Relaxed surfaces of SnCu3 (Pmmn)

Miller indices refer to the conventional cell with roughly a = 4.3 Å, b = 5.5 Å, c = 4.8 Å. A slab's termination, or an adsorbate's site, needn't be the most stable one. Unless it was free, the lattice is the bulk crystal's, which may come from another functional.

A (001) slab (12 Cu and 4 Sn atoms), relaxed in RPBE:
16
Lattice="4.3717 0 0 0 5.6012 0 0 0 22.6275" pbc="T T F"
Sn 3.279 1.4 7.101
Cu 3.279 4.201 7.594
Cu 1.093 0.017 8.084
Cu 1.093 2.784 8.084
Cu 3.279 0.08 9.665
Cu 3.279 2.72 9.665
Cu 1.093 1.4 10.359
Sn 1.093 4.201 10.462
Sn 3.279 1.4 12.165
Cu 3.279 4.201 12.268
Cu 1.093 2.881 12.963
Cu 1.093 5.521 12.963
Cu 3.279 2.817 14.544
Cu 3.279 5.584 14.544
Cu 1.093 1.4 15.033
Sn 1.093 4.201 15.527

A (001) slab with CH3 added as an adsorbate (1 C, 24 Cu, 3 H and 8 Sn atoms), relaxed in RPBE with the first 16 atoms held:
36
Lattice="4.3717 5.6012 0 -4.3717 5.6012 0 0 0 22.6275" pbc="T T F"
Sn -1.093 1.4 5.851
Sn -1.093 7.001 5.851
Cu -1.093 4.201 6.344
Cu 3.279 4.201 6.344
Cu 1.093 2.784 6.834
Cu -3.279 5.618 6.834
Cu 1.093 5.618 6.834
Cu 1.093 8.385 6.834
Cu -1.093 2.72 8.415
Cu -1.093 5.682 8.415
Cu 3.279 5.682 8.415
Cu -1.093 8.321 8.415
Cu 1.093 1.4 9.109
Cu 1.093 7.001 9.109
Sn -3.279 4.201 9.212
Sn 1.093 4.201 9.212
Sn -1.099 1.409 10.934
Sn -1.086 7.01 10.934
Cu -1.091 4.208 10.97
Cu 3.277 4.208 10.969
Cu 1.093 2.887 11.712
Cu -3.279 5.525 11.716
Cu 1.093 5.515 11.705
Cu 1.093 8.517 11.736
Cu -1.115 2.855 13.306
Cu -1.115 5.563 13.301
Cu 3.302 5.563 13.3
Cu -1.07 8.457 13.305
Cu 1.094 7.006 13.749
Cu 1.094 1.403 13.761
Sn 1.094 4.208 14.264
Sn -3.279 4.213 14.388
C -3.278 4.213 16.61
H -2.321 4.621 16.952
H 0.966 8.786 16.965
H 0.264 10.442 16.953
